Relaxed structures: Fm-3m NaBr(100) on R-3m NaN3(01-12)

6 cells of NaBr(100) on 5 of NaN3(01-12), with [01-3] along [4-3-11]; the film is strained by −1.9% and −4.7% in the plane and +1.4% along its normal. The learned potential PET-MAD placed the film on the substrate, for up to three pairs of terminations. DFT then relaxed up to 6 Å on each side of the interface, with the rest of the substrate held and the rest of the film rigid, and the same atoms of each slab alone.

The interface (42 Br, 105 N and 77 Na atoms), relaxed in r2SCAN+rVV10:
224
Lattice="-7.1029 5.4821 0 -3.5514 -10.9642 0 0 0 51.84" pbc="T T F"
N -5.342 -8.604 6.67
N -8.893 -3.121 6.67
N -5.342 -3.121 6.67
N -1.79 -3.121 6.67
N -5.342 2.361 6.67
Na -7.113 -7.015 7.005
Na -3.562 -7.015 7.005
N -8.888 -4.25 6.962
N -5.337 -4.25 6.962
N -1.785 -4.25 6.962
Na -7.113 -1.533 7.005
Na -3.562 -1.533 7.005
N -5.337 1.232 6.962
N -1.785 1.232 6.962
Na -7.113 3.949 7.005
N -8.884 -5.391 7.258
N -5.333 -5.391 7.258
N -1.782 -5.391 7.258
N -5.333 0.092 7.258
N -1.782 0.092 7.258
N -7.114 -7.394 9.445
N -3.562 -7.394 9.445
N -7.114 -1.912 9.445
N -3.562 -1.912 9.445
N -7.114 3.57 9.445
N -3.556 -8.499 9.829
Na -8.883 -5.756 9.78
Na -5.331 -5.756 9.78
N -7.107 -3.017 9.829
N -3.556 -3.017 9.829
Na -8.883 -0.273 9.78
Na -5.331 -0.273 9.78
Na -1.78 -0.273 9.78
N -7.107 2.465 9.829
N -3.556 2.465 9.829
N -3.549 -9.606 10.216
N -7.1 -4.123 10.216
N -3.549 -4.123 10.216
N -7.1 1.359 10.216
N -3.549 1.359 10.216
N -8.879 -6.249 12.221
N -5.327 -6.249 12.221
N -8.879 -0.767 12.221
N -5.327 -0.767 12.221
N -1.776 -0.767 12.221
Na -3.551 -10.084 12.662
N -5.327 -7.343 12.662
Na -7.103 -4.602 12.662
Na -3.551 -4.602 12.662
N -8.879 -1.86 12.662
N -5.327 -1.86 12.662
N -1.776 -1.86 12.662
Na -7.103 0.881 12.662
Na -3.551 0.881 12.662
N -5.327 3.622 12.662
N -5.327 -8.436 13.103
N -8.879 -2.954 13.103
N -5.327 -2.954 13.103
N -1.776 -2.954 13.103
N -5.327 2.528 13.103
N -3.551 -10.581 15.074
N -7.103 -5.099 15.074
N -3.551 -5.099 15.074
N -7.103 0.383 15.074
N -3.551 0.383 15.074
Na -5.327 -8.933 15.515
N -7.103 -6.192 15.515
N -3.551 -6.192 15.515
Na -8.879 -3.451 15.515
Na -5.327 -3.451 15.515
Na -1.776 -3.451 15.515
N -7.103 -0.71 15.515
N -3.551 -0.71 15.515
Na -5.327 2.031 15.515
N -7.103 4.772 15.515
N -7.103 -7.286 15.956
N -3.551 -7.286 15.956
N -7.103 -1.803 15.956
N -3.551 -1.803 15.956
N -7.103 3.679 15.956
N -5.327 -9.431 17.926
N -8.879 -3.948 17.926
N -5.327 -3.948 17.926
N -1.776 -3.948 17.926
N -5.327 1.534 17.926
Na -7.103 -7.783 18.367
Na -3.551 -7.783 18.367
N -8.879 -5.042 18.367
N -5.327 -5.042 18.367
N -1.776 -5.042 18.367
Na -7.103 -2.301 18.367
Na -3.551 -2.301 18.367
N -5.327 0.44 18.367
N -1.776 0.44 18.367
Na -7.103 3.181 18.367
N -8.879 -6.135 18.808
N -5.327 -6.135 18.808
N -8.879 -0.653 18.808
N -5.327 -0.653 18.808
N -1.776 -0.653 18.808
N -3.573 -8.286 20.844
N -7.096 -2.834 20.782
N -3.554 -2.77 20.811
N -7.077 2.744 20.836
N -7.105 -8.204 20.856
Na -8.867 -6.602 21.245
N -3.542 -3.867 21.226
Na -8.881 -1.149 21.186
Na -5.349 -1.15 21.218
Na -1.761 -1.118 21.203
N -7.104 1.617 21.164
N -3.549 1.625 21.152
N -3.542 -9.375 21.28
Na -5.327 -6.59 21.313
N -7.125 -3.886 21.297
N -3.546 0.493 21.449
N -7.13 0.496 21.498
N -3.53 -4.963 21.644
N -3.514 -10.464 21.716
N -7.15 -4.94 21.815
N -8.732 -1.459 23.583
N -1.864 -1.459 23.634
N -5.327 1.913 23.681
N -5.262 -6.975 23.8
N -5.382 -1.515 23.792
Na -3.663 0.15 23.874
Na -7.052 0.233 23.969
N -5.415 -8.106 24.09
Na -3.4 -5.354 24.079
N -5.259 -2.639 24.117
N -9.023 -2.493 24.063
N -1.74 -2.54 24.071
N -5.273 3.008 24.074
Na -3.669 -10.813 24.2
Na -7.079 -5.188 24.28
N -5.561 -9.225 24.396
N -5.144 -3.754 24.448
N -8.781 -6.843 24.471
N -1.615 -3.613 24.526
N -9.305 -3.515 24.557
Na -2.991 -8.62 27.031
Br -2.123 -5.891 27.023
Na -8.366 -6.805 27.1
Na -1.242 -3.146 27.052
Br -0.359 -0.369 27.126
Br -5.665 1.393 27.074
Br -7.401 -4.04 27.225
Br -3.82 -1.997 27.159
Br -5.622 -7.476 27.303
Na -4.713 -4.726 27.274
Na -2.908 0.781 27.295
Na -6.538 -1.322 27.369
Br -2.985 -8.559 30.138
Na -2.112 -5.829 30.132
Br -1.209 -3.091 30.107
Na -0.325 -0.336 30.146
Na -5.654 1.495 30.137
Na -5.634 -7.584 30.193
Br -8.331 -6.745 30.157
Br -4.738 -4.839 30.207
Na -7.439 -4.016 30.183
Na -3.844 -2.108 30.153
Br -6.544 -1.248 30.218
Br -2.977 0.623 30.204
Na -2.985 -8.544 33.156
Br -5.648 -7.63 33.156
Na -8.312 -6.717 33.156
Br -2.097 -5.803 33.156
Na -4.76 -4.889 33.156
Br -7.424 -3.976 33.156
Na -1.209 -3.062 33.156
Br -3.872 -2.148 33.156
Na -6.536 -1.234 33.156
Br -0.321 -0.321 33.156
Na -2.985 0.593 33.156
Br -5.648 1.507 33.156
Br -2.985 -8.544 36.143
Na -5.648 -7.63 36.143
Br -8.312 -6.717 36.143
Na -2.097 -5.803 36.143
Br -4.76 -4.889 36.143
Na -7.424 -3.976 36.143
Br -1.209 -3.062 36.143
Na -3.872 -2.148 36.143
Br -6.536 -1.234 36.143
Na -0.321 -0.321 36.143
Br -2.985 0.593 36.143
Na -5.648 1.507 36.143
Na -2.985 -8.544 39.129
Br -5.648 -7.63 39.129
Na -8.312 -6.717 39.129
Br -2.097 -5.803 39.129
Na -4.76 -4.889 39.129
Br -7.424 -3.976 39.129
Na -1.209 -3.062 39.129
Br -3.872 -2.148 39.129
Na -6.536 -1.234 39.129
Br -0.321 -0.321 39.129
Na -2.985 0.593 39.129
Br -5.648 1.507 39.129
Br -2.978 -8.547 42.095
Na -5.638 -7.629 42.135
Br -8.305 -6.72 42.095
Na -2.087 -5.802 42.135
Br -4.754 -4.893 42.095
Na -7.414 -3.974 42.135
Br -1.202 -3.065 42.095
Na -3.863 -2.147 42.135
Br -6.53 -1.238 42.095
Na -0.311 -0.32 42.135
Br -2.978 0.59 42.095
Na -5.638 1.508 42.135
Na -2.978 -8.547 45.023
Na -8.305 -6.72 45.023
Na -4.753 -4.892 45.023
Na -1.202 -3.065 45.023
Na -6.529 -1.238 45.023
Na -2.978 0.59 45.023
Br -5.642 -7.636 45.178
Br -2.09 -5.808 45.178
Br -7.418 -3.981 45.178
Br -3.866 -2.154 45.178
Br -0.315 -0.326 45.178
Br -5.642 1.501 45.178

The strained slab of Fm-3m NaBr(100) alone (42 Br and 42 Na atoms), relaxed in r2SCAN+rVV10:
84
Lattice="-7.1029 5.4821 0 -3.5514 -10.9642 0 0 0 32" pbc="T T F"
Br -5.646 -7.631 6.97
Br -2.092 -5.803 6.969
Br -7.419 -3.976 6.97
Br -3.87 -2.148 6.971
Br -0.318 -0.319 6.969
Br -5.645 1.506 6.97
Na -2.98 -8.542 7.129
Na -8.311 -6.715 7.132
Na -4.753 -4.889 7.131
Na -1.204 -3.059 7.124
Na -6.531 -1.231 7.13
Na -2.981 0.594 7.129
Br -2.985 -8.543 10.045
Na -5.647 -7.629 9.998
Br -8.312 -6.716 10.047
Na -2.097 -5.802 10.001
Br -4.761 -4.889 10.047
Na -7.425 -3.974 9.993
Br -1.21 -3.062 10.043
Na -3.874 -2.147 9.994
Br -6.537 -1.234 10.046
Na -0.319 -0.319 9.998
Br -2.986 0.594 10.046
Na -5.648 1.509 10
Na -2.989 -8.54 13.01
Br -5.652 -7.626 13.01
Na -8.316 -6.713 13.01
Br -2.101 -5.799 13.01
Na -4.764 -4.885 13.01
Br -7.428 -3.972 13.01
Na -1.213 -3.058 13.01
Br -3.877 -2.144 13.01
Na -6.54 -1.23 13.01
Br -0.325 -0.317 13.01
Na -2.989 0.597 13.01
Br -5.652 1.511 13.01
Br -2.989 -8.54 15.996
Na -5.652 -7.626 15.996
Br -8.316 -6.713 15.996
Na -2.101 -5.799 15.996
Br -4.764 -4.885 15.996
Na -7.428 -3.972 15.996
Br -1.213 -3.058 15.996
Na -3.877 -2.144 15.996
Br -6.54 -1.23 15.996
Na -0.325 -0.317 15.996
Br -2.989 0.597 15.996
Na -5.652 1.511 15.996
Na -2.989 -8.54 18.983
Br -5.652 -7.626 18.983
Na -8.316 -6.713 18.983
Br -2.101 -5.799 18.983
Na -4.764 -4.885 18.983
Br -7.428 -3.972 18.983
Na -1.213 -3.058 18.983
Br -3.877 -2.144 18.983
Na -6.54 -1.23 18.983
Br -0.325 -0.317 18.983
Na -2.989 0.597 18.983
Br -5.652 1.511 18.983
Br -2.982 -8.543 21.949
Br -8.309 -6.716 21.949
Br -4.758 -4.889 21.949
Br -1.206 -3.061 21.949
Br -6.534 -1.234 21.949
Br -2.982 0.594 21.949
Na -5.643 -7.625 21.989
Na -2.091 -5.798 21.989
Na -7.418 -3.97 21.989
Na -3.867 -2.143 21.989
Na -0.315 -0.316 21.989
Na -5.643 1.512 21.989
Na -2.982 -8.543 24.877
Na -8.309 -6.716 24.877
Na -4.757 -4.888 24.877
Na -1.206 -3.061 24.877
Na -6.533 -1.234 24.877
Na -2.982 0.594 24.877
Br -5.646 -7.632 25.031
Br -2.094 -5.804 25.031
Br -7.422 -3.977 25.031
Br -3.87 -2.15 25.031
Br -0.319 -0.322 25.031
Br -5.646 1.505 25.031
